Relaxed structures from a DFT study of the 90° Shockley partial in AlP (F-43m)

They can include metastable forms and reference structures, such as a clean host or a free molecule. Learned potentials proposed many of the starting structures, and made any amorphous part.

A clean dipole's atoms and cell (144 Al and 144 P atoms), relaxed in r2SCAN:
288
Lattice="19.0498 -19.0164 -0.1033 21.1053 19.0164 -0.1662 0 0 7.7474" pbc="T T T"
Al 28.523 -5.989 -0.179
P 35 -3.665 -0.221
P 28.58 -3.602 -0.179
P 34.154 2.717 -0.189
Al 36.4 3.554 -0.219
P 22.749 5.964 -0.159
Al 31.756 6.726 -0.188
Al 24.997 6.765 -0.16
P 25.037 9.147 -0.153
Al 27.284 9.972 -0.154
P 27.285 12.368 -0.158
P 19.764 -16.251 -0.06
Al 21.98 -15.442 -0.053
P 15.179 -13.094 -0.064
P 21.869 -13.068 -0.091
Al 17.419 -12.292 -0.08
Al 24.073 -12.233 -0.111
P 24.048 -9.868 -0.141
Al 29.502 3.511 -0.084
P 29.504 5.904 -0.139
P 18.318 9.085 -0.123
Al 13.883 9.84 -0.08
Al 20.538 9.902 -0.141
P 20.496 12.277 -0.132
Al 16.056 12.989 -0.109
Al 22.722 13.085 -0.144
P 22.595 15.455 -0.138
Al 18.127 16.216 -0.126
P 10.652 -9.891 -0.029
Al 8.427 -5.765 -0.01
P 8.435 -3.341 0.024
Al 30.811 -2.903 0.037
Al 3.72 -2.738 0.034
P 13.848 12.202 -0.023
Al 1.045 0.401 0.075
P 7.239 2.883 0.054
P 3.294 -0.392 0.165
Al 7.709 0.569 0.458
P 31.389 -0.584 0.575
Al 10.139 0.55 1.407
P 33.469 -0.605 1.459
Al 29.6 -9.184 1.733
P 29.585 -6.834 1.743
P 25.288 -3.573 1.743
Al 33.908 -2.944 1.731
Al 20.935 -2.756 1.749
Al 27.509 -2.821 1.749
P 14.567 -0.416 1.664
P 21.254 -0.391 1.711
P 27.832 -0.448 1.674
Al 16.811 0.38 1.719
Al 23.512 0.422 1.672
Al 37.902 0.404 1.7
P 23.779 2.786 1.745
P 32.87 5.861 1.738
P 25.164 -13.005 1.826
Al 20.766 -12.278 1.843
P 20.73 -9.906 1.814
P 27.362 -9.887 1.752
Al 16.269 -9.133 1.83
Al 22.947 -9.093 1.794
P 16.316 -6.756 1.8
P 22.976 -6.724 1.773
Al 31.793 -6.083 1.838
Al 18.56 -5.951 1.785
Al 11.83 -5.898 1.821
Al 25.2 -5.948 1.755
P 18.693 -3.577 1.758
P 11.919 -3.527 1.769
Al 14.219 -2.766 1.759
P 17.06 2.746 1.768
P 10.491 2.874 1.818
Al 32.926 3.456 1.753
Al 12.698 3.587 1.781
Al 19.29 3.561 1.764
Al 26.057 3.561 1.75
P 19.398 5.932 1.788
P 26.124 5.942 1.77
P 12.76 5.951 1.814
Al 14.979 6.705 1.809
Al 21.627 6.749 1.78
Al 28.382 6.731 1.801
Al 8.331 6.776 1.845
P 14.994 9.067 1.845
P 21.663 9.123 1.793
P 28.402 9.13 1.781
Al 17.206 9.867 1.818
Al 23.898 9.934 1.784
P 17.164 12.236 1.833
P 23.87 12.309 1.79
Al 19.372 13.055 1.81
Al 26.109 13.135 1.78
P 19.243 15.427 1.81
Al 21.452 16.246 1.806
P 16.437 -16.253 1.875
Al 18.667 -15.448 1.877
P 18.541 -13.08 1.856
Al 14.024 -12.323 1.872
P 14.019 -9.938 1.854
Al 9.534 -9.04 1.913
P 9.547 -6.634 1.915
P 30.588 2.682 1.901
P 21.095 18.608 1.854
P 31.732 -3.731 1.999
P 4.912 -3.512 1.961
Al 7.151 -2.623 1.996
P 4.01 2.773 1.994
Al 6.18 3.654 1.984
Al 4.385 0.411 2.117
Al 29.976 0.388 2.211
P 6.617 -0.332 2.351
P 11.233 -0.354 3.398
Al 34.427 0.386 3.529
P 24.502 -0.394 3.648
P 36.723 -0.419 3.571
Al 13.474 0.378 3.586
Al 26.719 0.405 3.566
Al 36.395 3.549 3.639
P 24.03 -9.887 3.732
Al 19.624 -9.119 3.749
Al 26.253 -9.135 3.693
P 26.25 -6.782 3.691
P 19.662 -6.745 3.723
Al 28.484 -6.109 3.682
Al 15.208 -5.947 3.734
Al 21.888 -5.933 3.71
P 28.462 -3.774 3.67
P 15.332 -3.577 3.697
P 22.005 -3.56 3.69
P 35.002 -3.644 3.686
Al 17.598 -2.778 3.693
Al 24.234 -2.764 3.678
Al 10.812 -2.667 3.704
P 17.914 -0.417 3.654
Al 20.163 0.405 3.659
P 13.747 2.747 3.709
P 27.17 2.746 3.709
P 34.134 2.739 3.663
P 20.402 2.772 3.694
Al 15.967 3.536 3.709
Al 22.65 3.583 3.686
P 16.068 5.909 3.743
P 22.752 5.958 3.71
Al 18.288 6.712 3.728
Al 31.755 6.718 3.684
Al 24.998 6.762 3.706
P 18.319 9.083 3.748
P 25.037 9.145 3.717
Al 20.538 9.901 3.734
Al 27.283 9.972 3.715
P 20.498 12.273 3.743
P 27.284 12.369 3.713
Al 22.724 13.083 3.731
P 22.599 15.452 3.738
Al 18.118 16.237 3.738
P 19.766 -16.251 3.818
Al 21.98 -15.444 3.824
P 15.175 -13.097 3.805
P 21.864 -13.073 3.784
Al 17.417 -12.295 3.79
Al 24.067 -12.246 3.763
P 10.651 -9.896 3.842
P 17.39 -9.922 3.767
Al 12.909 -9.109 3.791
P 12.947 -6.729 3.758
Al 29.489 3.505 3.828
Al 9.426 3.678 3.775
P 29.499 5.899 3.759
P 9.433 6.03 3.775
Al 11.664 6.734 3.755
P 11.658 9.091 3.779
Al 13.887 9.822 3.793
P 13.863 12.175 3.85
Al 16.055 13 3.78
Al 8.426 -5.765 3.863
P 8.434 -3.34 3.898
Al 30.584 -2.924 3.936
Al 3.723 -2.74 3.909
P 7.238 2.884 3.928
P 3.313 -0.393 4.045
Al 1.074 0.405 3.958
Al 7.704 0.569 4.33
P 30.002 -0.598 4.489
Al 10.136 0.55 5.279
P 27.912 -0.589 5.353
P 33.537 -0.47 5.506
P 14.571 -0.416 5.535
Al 37.858 0.393 5.523
P 27.364 -9.88 5.628
Al 29.599 -9.169 5.62
P 29.586 -6.813 5.635
P 22.965 -6.737 5.649
Al 25.19 -5.976 5.631
P 18.693 -3.575 5.634
P 25.257 -3.609 5.621
P 11.92 -3.528 5.642
Al 27.48 -2.921 5.596
Al 14.22 -2.766 5.631
Al 20.934 -2.756 5.628
Al 33.89 -2.844 5.609
P 21.229 -0.39 5.612
Al 16.817 0.379 5.585
Al 23.47 0.432 5.6
P 17.063 2.746 5.64
P 23.757 2.794 5.629
Al 19.294 3.56 5.636
Al 26.026 3.582 5.627
Al 33.005 3.556 5.638
P 32.914 5.932 5.616
P 26.114 5.958 5.647
P 16.414 -16.261 5.744
Al 18.651 -15.456 5.749
P 18.532 -13.087 5.73
P 25.167 -13.001 5.701
Al 14.057 -12.288 5.746
Al 20.759 -12.285 5.718
P 14.034 -9.912 5.728
P 20.723 -9.913 5.689
Al 16.28 -9.12 5.703
Al 22.941 -9.103 5.67
P 16.321 -6.747 5.673
Al 31.803 -6.076 5.682
Al 11.83 -5.899 5.694
Al 18.564 -5.947 5.659
P 10.49 2.873 5.69
Al 12.697 3.585 5.653
P 12.76 5.948 5.684
P 19.4 5.932 5.661
Al 14.978 6.704 5.687
Al 21.63 6.745 5.651
Al 28.371 6.75 5.676
Al 8.333 6.781 5.723
P 14.994 9.066 5.726
P 21.664 9.12 5.667
P 28.399 9.142 5.654
Al 17.208 9.858 5.689
Al 23.9 9.93 5.658
P 17.171 12.223 5.704
P 23.871 12.305 5.665
Al 19.372 13.059 5.68
Al 26.11 13.132 5.654
P 19.238 15.433 5.675
Al 21.448 16.249 5.674
P 21.069 18.61 5.698
Al 9.535 -9.042 5.786
P 9.548 -6.635 5.788
P 31.753 -3.719 5.785
P 4.914 -3.515 5.837
P 30.76 2.721 5.778
Al 7.152 -2.624 5.871
P 4.014 2.775 5.87
Al 6.183 3.656 5.86
Al 4.391 0.414 5.998
Al 31.408 0.429 6.085
P 6.621 -0.332 6.23
P 11.235 -0.353 7.27
Al 26.956 0.406 7.425
Al 34.651 0.375 7.401
P 17.895 -0.417 7.532
P 24.658 -0.387 7.473
P 36.87 -0.428 7.495
Al 13.477 0.378 7.458
Al 20.134 0.407 7.543
P 27.2 2.762 7.538
P 17.39 -9.919 7.642
Al 19.624 -9.116 7.625
Al 26.274 -9.1 7.569
P 12.947 -6.728 7.633
P 19.663 -6.742 7.598
P 26.293 -6.731 7.568
Al 15.208 -5.948 7.609
Al 21.89 -5.928 7.585
P 15.329 -3.578 7.572
P 22.017 -3.552 7.564
Al 17.594 -2.779 7.568
Al 10.813 -2.666 7.577
Al 24.248 -2.748 7.552
P 13.747 2.748 7.582
P 20.397 2.774 7.573
Al 15.968 3.533 7.581
Al 22.644 3.591 7.568
Al 9.426 3.676 7.649
P 16.07 5.905 7.616
P 9.435 6.027 7.648
Al 11.667 6.726 7.627
Al 18.289 6.713 7.602
P 11.664 9.08 7.649
Al 12.91 -9.107 7.667

A clean dipole's atoms and cell (144 Al and 144 P atoms), relaxed in r2SCAN:
288
Lattice="18.8449 -19.0176 -0.1145 21.3079 19.0176 -0.132 0 0 7.7474" pbc="T T T"
P 35.634 2.792 -0.168
P 31.049 5.952 -0.19
Al 33.287 6.787 -0.188
Al 28.791 9.961 -0.172
P 21.025 -16.254 -0.05
P 16.467 -13.066 -0.072
P 23.144 -13.084 -0.099
Al 18.705 -12.286 -0.087
Al 25.349 -12.264 -0.128
P 18.673 -9.914 -0.114
P 11.96 -9.843 -0.055
P 31.577 -0.447 -0.088
P 38.169 -0.389 -0.133
Al 35.91 0.422 -0.098
P 22.004 12.281 -0.128
Al 24.241 13.075 -0.136
P 24.135 15.445 -0.101
P 17.419 15.455 -0.084
Al 19.627 16.259 -0.085
Al 16.573 -15.438 -0.049
P 7.497 -6.659 -0.018
Al 9.743 -5.759 -0.025
P 9.781 -3.338 0.023
Al 5.064 -2.751 0.036
P 8.71 2.879 0.049
P 25.936 -0.592 0.071
Al 2.463 0.395 0.114
Al 4.394 3.561 0.059
P 4.702 -0.401 0.185
Al 9.123 0.56 0.474
P 28.023 -0.587 0.931
Al 11.556 0.563 1.423
Al 28.57 -2.915 1.475
P 30.873 -6.81 1.637
Al 27.597 3.506 1.617
P 28.654 -9.892 1.72
Al 26.443 -6.102 1.735
Al 33.067 -5.989 1.688
P 32.989 -3.616 1.703
Al 35.155 -2.755 1.744
P 15.982 -0.391 1.679
Al 18.234 0.408 1.748
P 25.279 2.735 1.742
P 27.635 5.895 1.696
Al 29.891 6.727 1.747
Al 22.039 -12.303 1.836
P 15.327 -9.888 1.844
P 21.996 -9.936 1.806
Al 24.213 -9.156 1.782
Al 17.572 -9.107 1.824
P 24.214 -6.801 1.766
P 17.613 -6.734 1.797
Al 13.142 -5.877 1.815
Al 19.853 -5.948 1.785
P 26.447 -3.767 1.752
P 19.986 -3.574 1.77
P 13.259 -3.508 1.772
Al 22.222 -2.776 1.77
Al 15.558 -2.736 1.766
P 22.549 -0.409 1.788
Al 39.292 0.411 1.784
P 18.531 2.773 1.77
P 32.245 2.768 1.757
P 11.961 2.881 1.81
Al 14.163 3.617 1.77
Al 20.773 3.572 1.778
Al 34.505 3.59 1.77
P 20.887 5.946 1.782
P 14.242 5.981 1.786
Al 23.129 6.734 1.773
Al 9.818 6.772 1.834
Al 16.458 6.752 1.786
P 16.477 9.119 1.797
P 23.166 9.112 1.786
P 29.907 9.127 1.763
Al 12.042 9.856 1.786
Al 18.694 9.914 1.795
Al 25.409 9.911 1.768
P 18.652 12.287 1.813
P 25.389 12.29 1.797
Al 20.876 13.077 1.813
P 20.758 15.448 1.843
Al 22.984 16.243 1.843
P 17.697 -16.238 1.887
Al 19.924 -15.454 1.882
P 13.098 -13.05 1.884
P 19.815 -13.085 1.851
Al 15.349 -12.263 1.865
Al 10.833 -9.024 1.887
P 10.859 -6.62 1.901
Al 6.322 -5.893 1.923
P 34.768 -0.389 1.851
Al 24.764 0.402 1.867
Al 32.474 0.411 1.889
P 7.602 6 1.925
P 6.256 -3.522 1.961
Al 8.499 -2.627 1.996
P 1.379 -0.407 2.047
P 5.475 2.768 2.003
Al 7.648 3.641 1.981
Al 5.79 0.401 2.138
P 8.021 -0.331 2.368
Al 28.015 0.396 3.212
P 29.717 -3.707 3.407
P 12.644 -0.342 3.41
Al 29.752 -6.06 3.55
P 28.693 2.679 3.537
Al 14.883 0.408 3.594
Al 25.347 -12.269 3.749
P 25.32 -9.912 3.717
Al 27.547 -9.165 3.671
Al 20.911 -9.126 3.744
P 20.942 -6.752 3.722
P 27.544 -6.817 3.669
Al 23.165 -5.965 3.705
Al 16.511 -5.926 3.733
P 16.654 -3.555 3.705
P 23.275 -3.589 3.703
Al 31.895 -2.918 3.659
Al 18.916 -2.758 3.71
Al 25.496 -2.822 3.677
Al 12.16 -2.648 3.707
P 19.313 -0.401 3.703
P 38.195 -0.391 3.713
Al 35.954 0.432 3.726
P 15.211 2.776 3.7
P 21.894 2.771 3.716
P 35.657 2.8 3.7
Al 24.171 3.547 3.705
Al 31.034 3.475 3.67
Al 17.431 3.572 3.705
P 17.547 5.947 3.72
P 24.259 5.925 3.705
P 31.004 5.88 3.688
Al 19.772 6.746 3.717
Al 26.517 6.714 3.659
Al 13.15 6.759 3.729
Al 33.254 6.751 3.686
P 13.153 9.116 3.726
P 19.805 9.121 3.73
P 26.55 9.107 3.696
Al 15.367 9.901 3.733
Al 22.038 9.91 3.725
Al 28.79 9.963 3.701
P 15.329 12.269 3.743
P 22.003 12.284 3.747
Al 24.24 13.078 3.739
P 21.021 -16.255 3.825
Al 16.588 -15.43 3.824
P 16.476 -13.06 3.801
P 23.141 -13.087 3.776
Al 18.713 -12.28 3.787
P 11.946 -9.869 3.819
P 18.68 -9.908 3.761
Al 14.206 -9.084 3.779
P 14.251 -6.705 3.752
Al 9.743 -5.758 3.848
P 25.872 -0.454 3.755
Al 21.571 0.41 3.764
Al 10.898 3.682 3.767
P 10.924 6.032 3.761
Al 17.537 13.075 3.752
P 17.425 15.449 3.781
P 24.133 15.448 3.774
Al 19.632 16.256 3.784
P 7.496 -6.657 3.855
P 9.78 -3.337 3.896
Al 5.063 -2.751 3.911
P 8.712 2.88 3.922
Al 4.391 3.559 3.935
P 31.493 -0.577 3.959
Al 2.457 0.394 3.995
P 4.698 -0.4 4.062
Al 9.126 0.56 4.348
P 29.416 -0.572 4.856
Al 11.56 0.563 5.298
Al 28.798 -2.887 5.375
P 30.857 -6.783 5.508
P 15.962 -0.39 5.547
Al 27.611 3.506 5.525
P 28.66 -9.903 5.598
P 24.257 -6.751 5.636
Al 26.482 -5.984 5.597
Al 33.068 -6 5.576
P 19.998 -3.567 5.643
P 26.565 -3.599 5.602
P 32.985 -3.636 5.607
P 13.256 -3.508 5.645
Al 22.236 -2.761 5.643
Al 35.163 -2.777 5.608
Al 15.554 -2.737 5.638
Al 18.204 0.412 5.611
P 32.264 2.745 5.609
P 18.526 2.775 5.639
Al 14.165 3.613 5.645
Al 20.767 3.581 5.643
Al 34.509 3.595 5.627
P 27.64 5.897 5.593
Al 23.128 6.737 5.64
Al 29.891 6.734 5.619
P 29.908 9.132 5.634
Al 25.41 9.912 5.637
P 19.82 -13.08 5.726
Al 15.351 -12.261 5.735
Al 22.045 -12.292 5.71
P 15.327 -9.886 5.716
P 22.013 -9.918 5.68
Al 17.572 -9.105 5.696
Al 24.232 -9.122 5.653
P 17.615 -6.731 5.67
Al 13.141 -5.877 5.687
Al 19.855 -5.943 5.657
P 22.707 -0.406 5.71
P 34.914 -0.4 5.675
Al 39.265 0.408 5.666
P 25.309 2.75 5.661
P 11.961 2.882 5.684
P 14.245 5.977 5.661
P 20.884 5.952 5.651
Al 9.822 6.765 5.71
Al 16.459 6.753 5.659
P 16.476 9.121 5.668
P 23.166 9.114 5.656
Al 12.037 9.874 5.659
Al 18.694 9.916 5.671
P 18.65 12.29 5.689
P 25.39 12.29 5.668
Al 20.874 13.079 5.688
P 20.754 15.451 5.72
Al 22.98 16.245 5.719
P 17.694 -16.238 5.766
Al 19.924 -15.451 5.758
P 13.102 -13.047 5.753
Al 10.834 -9.023 5.758
P 10.859 -6.619 5.773
Al 6.323 -5.893 5.797
P 6.258 -3.523 5.834
Al 25.005 0.399 5.753
Al 32.695 0.395 5.763
P 7.604 5.997 5.799
Al 8.501 -2.628 5.87
P 1.361 -0.407 5.926
P 5.476 2.766 5.876
Al 7.649 3.639 5.854
Al 5.793 0.401 6.01
P 8.024 -0.331 6.24
Al 29.449 0.437 7.094
P 12.648 -0.342 7.288
P 29.74 -3.698 7.369
P 28.869 2.736 7.413
Al 27.547 -9.152 7.532
P 27.545 -6.798 7.525
Al 29.763 -6.055 7.453
Al 31.88 -2.822 7.53
P 19.288 -0.399 7.548
Al 14.889 0.407 7.476
Al 31.115 3.577 7.533
Al 26.506 6.732 7.53
P 25.321 -9.905 7.589
Al 20.904 -9.135 7.615
P 20.93 -6.764 7.593
P 14.257 -6.696 7.626
Al 23.154 -5.993 7.576
Al 16.515 -5.922 7.606
P 16.654 -3.552 7.577
P 23.242 -3.625 7.572
Al 25.464 -2.92 7.575
Al 18.915 -2.758 7.577
Al 12.161 -2.648 7.583
Al 21.529 0.421 7.581
P 15.214 2.775 7.576
P 21.873 2.78 7.579
Al 17.436 3.571 7.58
Al 24.14 3.568 7.575
Al 10.897 3.68 7.642
P 17.549 5.946 7.594
P 24.249 5.942 7.575
P 10.924 6.03 7.638
Al 19.775 6.742 7.593
Al 13.149 6.758 7.599
P 13.152 9.116 7.593
P 19.806 9.117 7.604
P 26.546 9.119 7.569
Al 15.369 9.892 7.609
Al 22.04 9.906 7.599
P 15.335 12.256 7.62
Al 17.537 13.079 7.63
Al 14.217 -9.071 7.654
